Relaxed structures from a DFT study of an ordered monolayer of the thiol C7H8S (R-SH → RS* + ½ H2, R = benzyl) on bare Cu(111)

They can include metastable forms, forms that only their symmetry keeps from distorting, and reference structures, such as a clean host or a free molecule. Many lattices were held, and may come from another functional. Learned potentials proposed many of the starting structures, and made any amorphous part.

A slab (14 C, 28 Cu, 14 H and 2 S atoms), relaxed in rev-vdW-DF2 with the first 14 atoms held:
58
Lattice="-6.2938 6.5407 0 -3.7763 -2.1802 0 0 0 30" pbc="T T F"
Cu -3.776 -0.727 1
Cu -1.259 -0.727 1
Cu -5.035 1.453 1
Cu -2.518 1.453 1
Cu -8.811 3.634 1
Cu -6.294 3.634 1
Cu -3.776 3.634 1
Cu -2.518 -1.453 3.055
Cu -6.294 0.727 3.055
Cu -3.776 0.727 3.055
Cu -1.259 0.727 3.055
Cu -7.553 2.907 3.055
Cu -5.035 2.907 3.055
Cu -6.294 5.087 3.055
Cu -5.019 -0.01 5.127
Cu -6.29 2.182 5.13
Cu -2.522 -0.027 5.171
Cu -0.002 0.002 5.152
Cu -3.752 2.195 5.159
Cu -5.027 4.34 5.157
Cu -7.529 4.377 5.16
Cu -8.805 3.635 7.147
Cu -4.985 1.445 7.159
Cu -2.503 1.452 7.189
Cu -3.792 -0.712 7.312
Cu -3.746 3.622 7.288
Cu -6.269 3.659 7.259
Cu -7.575 5.79 7.31
S -6.494 2.386 9.122
S -0.798 0.398 9.228
H -4.998 5.085 9.765
H -3.146 0.489 9.853
H -2.389 2.12 9.935
C -2.272 1.06 10.203
C -7.807 3.155 10.23
H -7.65 4.243 10.176
H -4.655 2.842 11.13
C -7.726 2.641 11.629
H -2.787 -1.146 11.699
C -2.068 0.888 11.674
C -4.34 3.511 11.938
H -5.151 0.72 11.982
C -2.402 -0.318 12.301
H -6.937 4.475 12.434
C -5.396 -0.229 12.466
C -7.303 3.476 12.667
C -4.351 3.078 13.257
H -4.655 2.062 13.486
C -2.303 -0.454 13.685
C -5.3 -0.364 13.849
C -7.348 3.05 13.996
H -2.603 -1.39 14.153
C -3.994 3.939 14.295
H -4.96 0.47 14.465
C -1.864 0.613 14.465
H -7.023 3.727 14.79
H -4.023 3.589 15.331
H -1.798 0.513 15.552

A slab (14 C, 28 Cu, 14 H and 2 S atoms), relaxed in rev-vdW-DF2 with the first 14 atoms held:
58
Lattice="-6.2938 6.5407 0 -3.7763 -2.1802 0 0 0 30" pbc="T T F"
Cu -3.776 -0.727 1
Cu -1.259 -0.727 1
Cu -5.035 1.453 1
Cu -2.518 1.453 1
Cu -8.811 3.634 1
Cu -6.294 3.634 1
Cu -3.776 3.634 1
Cu -2.518 -1.453 3.055
Cu -6.294 0.727 3.055
Cu -3.776 0.727 3.055
Cu -1.259 0.727 3.055
Cu -7.553 2.907 3.055
Cu -5.035 2.907 3.055
Cu -6.294 5.087 3.055
Cu -2.511 0.002 5.131
Cu -3.76 2.17 5.13
Cu -5.033 4.362 5.132
Cu -5.028 -0.024 5.167
Cu -6.278 2.195 5.156
Cu -7.538 4.338 5.173
Cu -10.036 4.368 5.169
Cu -7.534 5.81 7.149
Cu -5.047 1.456 7.186
Cu -3.751 3.628 7.163
Cu -3.758 -0.767 7.272
Cu -2.51 1.455 7.272
Cu -8.752 3.639 7.3
Cu -6.245 3.608 7.315
S -3.511 0.521 9.131
S -5.51 4.708 9.214
H -3.621 3.195 9.665
H -8.168 5.427 9.869
H -1.27 0.571 10.045
H -7.07 2.717 10.146
C -2.116 -0.106 10.239
C -4.027 4.078 10.187
H -5.044 1.733 11.148
C -4.41 3.749 11.594
H -9.511 4.379 11.61
C -2.489 -0.134 11.682
C -4.907 2.483 11.933
H -1.87 1.889 12.064
C -3.002 -1.304 12.253
H -7.548 3.472 12.374
C -2.263 0.972 12.509
C -7.988 2.504 12.616
C -5.19 2.172 13.258
H -5.561 1.184 13.513
C -3.228 -1.387 13.625
C -2.491 0.891 13.881
C -4.509 4.375 13.943
H -9.926 4.233 14.047
C -4.998 3.113 14.269
C -2.96 -0.294 14.447
H -2.292 1.749 14.524
H -8.094 2.934 14.724
H -5.221 2.855 15.309
H -3.135 -0.358 15.524

A slab (14 C, 28 Cu, 14 H and 2 S atoms), relaxed in rev-vdW-DF2 with the first 14 atoms held:
58
Lattice="5.035 4.3604 0 -6.2938 2.1802 0 0 0 30" pbc="T T F"
Cu -2.518 1.453 1
Cu 0 1.453 1
Cu -3.776 3.634 1
Cu -1.259 3.634 1
Cu 1.259 3.634 1
Cu 3.776 3.634 1
Cu 0 5.814 1
Cu -1.259 0.727 3.055
Cu -5.035 2.907 3.055
Cu -2.518 2.907 3.055
Cu 0 2.907 3.055
Cu 2.517 2.907 3.055
Cu -1.259 5.087 3.055
Cu 1.259 5.087 3.055
Cu -2.518 4.337 5.147
Cu -0.004 4.349 5.139
Cu -1.245 6.522 5.148
Cu 1.251 2.135 5.158
Cu -3.78 2.152 5.16
Cu -1.259 2.157 5.166
Cu 2.536 4.34 5.151
Cu -2.565 1.358 7.245
Cu -3.818 3.646 7.232
Cu -1.194 3.628 7.214
Cu 1.265 3.588 7.179
Cu 3.796 3.62 7.23
Cu -0.03 1.449 7.3
Cu 0 5.742 7.286
S -2.56 2.867 8.939
S -6.201 2.247 9.164
H -2.908 5.095 9.849
H 2.873 4.604 10.022
C 3.693 3.9 10.233
H -0.487 2.457 10.529
H -3.764 1.726 10.621
C -3.256 2.703 10.646
H -4.045 3.464 10.759
C -0.877 2.555 11.547
H -0.245 5.451 11.554
C 3.982 3.84 11.711
C -2.242 2.757 11.754
H 1.944 4.35 12.21
C -1.06 5.689 12.238
H 1.046 2.24 12.461
C -0.013 2.433 12.636
C 2.93 4.083 12.603
C -2.718 2.898 13.067
H -3.783 3.071 13.239
C -0.851 5.653 13.615
C -0.494 2.54 13.937
C 3.126 4.006 13.981
H 0.14 5.405 14.003
C -1.851 2.791 14.148
C -1.904 5.902 14.494
H 2.289 4.202 14.657
H 0.186 2.426 14.785
H -2.237 2.901 15.165
H -1.743 5.866 15.574

A slab (14 C, 32 Cu, 14 H and 2 S atoms), relaxed in rev-vdW-DF2 with the first 16 atoms held:
62
Lattice="-5.035 8.7209 0 -3.7763 -2.1802 0 0 0 30" pbc="T T F"
Cu -3.776 -0.727 1
Cu -1.259 -0.727 1
Cu -5.035 1.453 1
Cu -2.518 1.453 1
Cu -6.294 3.634 1
Cu -3.776 3.634 1
Cu -7.552 5.814 1
Cu -5.035 5.814 1
Cu -2.518 -1.454 3.055
Cu -3.776 0.727 3.055
Cu -1.259 0.727 3.055
Cu -5.035 2.907 3.055
Cu -2.517 2.907 3.055
Cu -6.294 5.087 3.055
Cu -3.776 5.087 3.055
Cu -5.035 7.267 3.055
Cu -3.789 2.181 5.147
Cu -7.55 4.368 5.136
Cu -5.028 4.361 5.127
Cu -5.044 0.017 5.16
Cu -2.506 -0.021 5.165
Cu -2.526 4.343 5.187
Cu -6.334 6.54 5.183
Cu -5.053 8.703 5.155
Cu -3.776 -0.72 7.188
Cu -2.505 1.438 7.185
Cu -6.309 3.669 7.181
Cu -5.034 5.818 7.153
Cu -5.018 1.399 7.309
Cu -3.77 3.654 7.268
Cu -7.551 5.805 7.312
Cu -1.29 -0.725 7.359
S -4.887 2.801 9.09
S -5.004 7.924 9.249
H -5.887 5.703 9.696
H -4.088 5.703 9.733
H -2.663 2.068 9.8
C -4.993 6.23 10.07
H -3.637 -0.191 10.328
C -3.506 2.507 10.355
H -3.221 3.508 10.71
C -3.992 0.234 11.275
C -3.993 1.625 11.449
C -5.028 6.349 11.56
H -7.066 7.058 11.608
H -6.774 3.475 11.832
H -0.652 0.492 12.142
C -6.191 6.791 12.207
C -4.43 -0.607 12.294
C -3.914 5.991 12.33
C -4.447 2.16 12.664
H -4.436 3.245 12.812
C -4.87 -0.07 13.507
C -6.237 6.885 13.596
C -4.877 1.315 13.689
C -3.965 6.065 13.723
H -7.154 7.231 14.082
H -1.443 1.446 14.301
H -6.864 3.609 14.312
C -5.124 6.519 14.358
H -5.217 1.738 14.638
H -5.158 6.588 15.448

A slab (14 C, 32 Cu, 14 H and 2 S atoms), relaxed in rev-vdW-DF2 with the first 16 atoms held:
62
Lattice="-5.035 8.7209 0 -3.7763 -2.1802 0 0 0 30" pbc="T T F"
Cu -3.776 -0.727 1
Cu -1.259 -0.727 1
Cu -5.035 1.453 1
Cu -2.518 1.453 1
Cu -6.294 3.634 1
Cu -3.776 3.634 1
Cu -7.552 5.814 1
Cu -5.035 5.814 1
Cu -2.518 -1.454 3.055
Cu -3.776 0.727 3.055
Cu -1.259 0.727 3.055
Cu -5.035 2.907 3.055
Cu -2.517 2.907 3.055
Cu -6.294 5.087 3.055
Cu -3.776 5.087 3.055
Cu -5.035 7.267 3.055
Cu -3.792 2.181 5.146
Cu -7.551 4.368 5.136
Cu -5.031 4.359 5.126
Cu -2.508 -0.021 5.162
Cu -1.27 2.198 5.158
Cu -2.529 4.343 5.187
Cu -6.336 6.54 5.183
Cu -5.054 8.702 5.153
Cu -3.778 -0.72 7.181
Cu -2.508 1.437 7.181
Cu -6.313 3.667 7.185
Cu -5.037 5.815 7.151
Cu -5.022 1.399 7.31
Cu -3.774 3.651 7.269
Cu -7.555 5.803 7.311
Cu -1.292 -0.725 7.354
S -4.897 2.801 9.091
S -5.012 7.955 9.245
H -5.901 5.735 9.688
H -4.102 5.734 9.741
H -2.689 2.024 9.8
C -5.01 6.262 10.069
H -3.687 -0.193 10.404
C -3.512 2.502 10.354
H -3.194 3.503 10.679
C -4.03 0.265 11.34
C -4.01 1.66 11.474
C -5.057 6.383 11.558
H -7.093 7.102 11.589
H -6.808 3.501 11.847
C -6.224 6.832 12.195
H -0.708 0.554 12.266
C -3.95 6.023 12.337
C -4.471 -0.541 12.386
C -4.451 2.236 12.675
H -4.426 3.324 12.791
C -4.894 0.037 13.587
C -6.281 6.928 13.583
C -4.883 1.427 13.727
C -4.012 6.099 13.73
H -7.199 7.28 14.062
H -6.917 3.64 14.326
H -1.469 1.581 14.403
C -5.174 6.558 14.355
H -5.207 1.883 14.667
H -5.218 6.628 15.445

A slab (14 C, 32 Cu, 14 H and 2 S atoms), relaxed in rev-vdW-DF2 with the first 16 atoms held:
62
Lattice="0 8.7209 0 -5.035 0 0 0 0 30" pbc="T T F"
Cu -2.518 1.453 1
Cu 0 1.453 1
Cu -3.776 3.634 1
Cu -1.259 3.634 1
Cu -2.518 5.814 1
Cu 0 5.814 1
Cu -3.776 7.994 1
Cu -1.259 7.994 1
Cu -3.776 0.727 3.055
Cu -1.259 0.727 3.055
Cu -2.518 2.907 3.055
Cu 0 2.907 3.055
Cu -3.776 5.087 3.055
Cu -1.259 5.087 3.055
Cu -2.518 7.267 3.055
Cu 0 7.267 3.055
Cu -5.031 4.34 5.131
Cu -2.531 4.349 5.131
Cu -5.02 8.71 5.131
Cu -2.52 8.699 5.131
Cu -1.247 2.149 5.15
Cu -3.787 2.176 5.179
Cu -3.765 6.537 5.176
Cu -1.269 6.51 5.152
Cu -2.504 1.427 7.176
Cu -1.266 3.596 7.156
Cu -0.007 5.788 7.177
Cu -1.247 7.957 7.158
Cu -0.041 1.433 7.322
Cu -3.791 3.595 7.283
Cu -2.473 5.794 7.319
Cu -3.758 7.958 7.28
S -4.184 0.438 9.181
S -3.362 4.803 9.18
H -1.301 8.164 9.845
H -1.182 3.892 9.857
H -2.514 2.689 10.024
H -4.948 7.028 10.049
C -2.208 3.728 10.223
C -0.272 8.053 10.228
H -1.825 1.098 11.591
H -0.702 5.482 11.65
C -2.363 4.098 11.66
C -0.155 8.447 11.662
H -4.054 2.782 11.988
H -3.502 7.144 12.05
C -1.032 0.671 12.214
C -1.507 5.042 12.247
C -3.379 3.52 12.437
C -4.193 7.883 12.472
C -0.922 1.042 13.555
C -1.655 5.398 13.588
C -3.527 3.875 13.777
C -4.084 8.252 13.813
H -1.618 1.776 13.969
H -0.974 6.13 14.029
C -4.964 0.472 14.356
H -4.322 3.417 14.37
C -2.666 4.813 14.355
H -3.303 7.805 14.432
H -4.878 0.758 15.408
H -2.787 5.088 15.407

A slab (7 C, 20 Cu, 7 H and 1 S atoms), relaxed in rev-vdW-DF2 with the first 10 atoms held:
35
Lattice="-5.035 4.3604 0 -3.7763 -2.1802 0 0 0 30" pbc="T T F"
Cu -3.776 -0.727 1
Cu -1.259 -0.727 1
Cu -7.552 1.453 1
Cu -5.035 1.453 1
Cu -2.518 1.453 1
Cu -2.518 -1.453 3.055
Cu -6.294 0.727 3.055
Cu -3.776 0.727 3.055
Cu -1.259 0.727 3.055
Cu -5.035 2.907 3.055
Cu -5.038 -0.03 5.146
Cu -0.009 -0.005 5.129
Cu -6.297 2.167 5.121
Cu -2.54 -0.013 5.192
Cu -3.762 2.153 5.154
Cu -7.553 1.442 7.196
Cu -5.043 1.46 7.177
Cu -6.284 3.577 7.199
Cu -3.759 -0.749 7.301
Cu -2.552 1.474 7.314
S -5.053 -1.057 9.158
H -4.735 1.334 9.652
H -7.107 1.916 9.951
C -4.845 0.444 10.29
H -3.892 0.266 10.812
C -7.1 1.368 10.902
C -5.997 0.565 11.228
H -0.235 -0.102 11.481
C -4.405 3.659 11.775
C -6.001 -0.119 12.454
H -5.139 -0.733 12.729
C -4.399 2.979 12.995
C -3.302 2.181 13.333
H -5.256 3.051 13.669
H -3.291 1.642 14.284

A slab (7 C, 20 Cu, 7 H and 1 S atoms), relaxed in rev-vdW-DF2 with the first 10 atoms held:
35
Lattice="-5.035 4.3604 0 -3.7763 -2.1802 0 0 0 30" pbc="T T F"
Cu -3.776 -0.727 1
Cu -1.259 -0.727 1
Cu -7.552 1.453 1
Cu -5.035 1.453 1
Cu -2.518 1.453 1
Cu -2.518 -1.453 3.055
Cu -6.294 0.727 3.055
Cu -3.776 0.727 3.055
Cu -1.259 0.727 3.055
Cu -5.035 2.907 3.055
Cu -6.295 2.176 5.128
Cu -3.777 2.164 5.12
Cu -5.023 -0.031 5.159
Cu -2.524 -0.027 5.155
Cu -0.026 -0.014 5.179
Cu -7.546 1.408 7.178
Cu -5.034 1.439 7.197
Cu -2.529 1.47 7.199
Cu -3.804 -0.738 7.309
Cu -6.273 3.583 7.307
S -2.508 -0.452 9.164
H -7.849 1.506 9.616
H -5.476 0.943 9.929
C -7.755 2.388 10.269
H -3.681 -1.812 10.78
C -5.501 1.472 10.891
C -6.614 2.259 11.22
H -3.557 0.763 11.484
C -4.43 1.351 11.777
C -6.633 2.918 12.46
H -2.471 -0.842 12.735
C -4.461 2.005 13.011
C -5.568 2.788 13.351
H -3.614 1.923 13.696
H -5.598 3.304 14.314

A slab (7 C, 20 Cu, 7 H and 1 S atoms), relaxed in rev-vdW-DF2 with the first 10 atoms held:
35
Lattice="-5.035 4.3604 0 -3.7763 -2.1802 0 0 0 30" pbc="T T F"
Cu -3.776 -0.727 1
Cu -1.259 -0.727 1
Cu -7.552 1.453 1
Cu -5.035 1.453 1
Cu -2.518 1.453 1
Cu -2.518 -1.453 3.055
Cu -6.294 0.727 3.055
Cu -3.776 0.727 3.055
Cu -1.259 0.727 3.055
Cu -5.035 2.907 3.055
Cu -6.292 2.178 5.128
Cu -3.774 2.166 5.121
Cu -5.019 -0.028 5.16
Cu -2.521 -0.025 5.156
Cu -0.022 -0.012 5.18
Cu -7.538 1.41 7.178
Cu -5.025 1.44 7.201
Cu -2.52 1.471 7.198
Cu -3.794 -0.736 7.312
Cu -6.264 3.586 7.304
S -2.489 -0.449 9.165
H -7.825 1.51 9.629
H -5.46 0.926 9.927
C -7.723 2.395 10.276
H -3.643 -1.801 10.799
C -5.469 1.467 10.882
C -6.571 2.269 11.215
H -3.525 0.749 11.459
C -4.389 1.348 11.756
C -6.568 2.943 12.446
H -2.396 -0.804 12.725
C -4.398 2.019 12.981
C -5.492 2.817 13.324
H -3.542 1.939 13.657
H -5.505 3.347 14.28
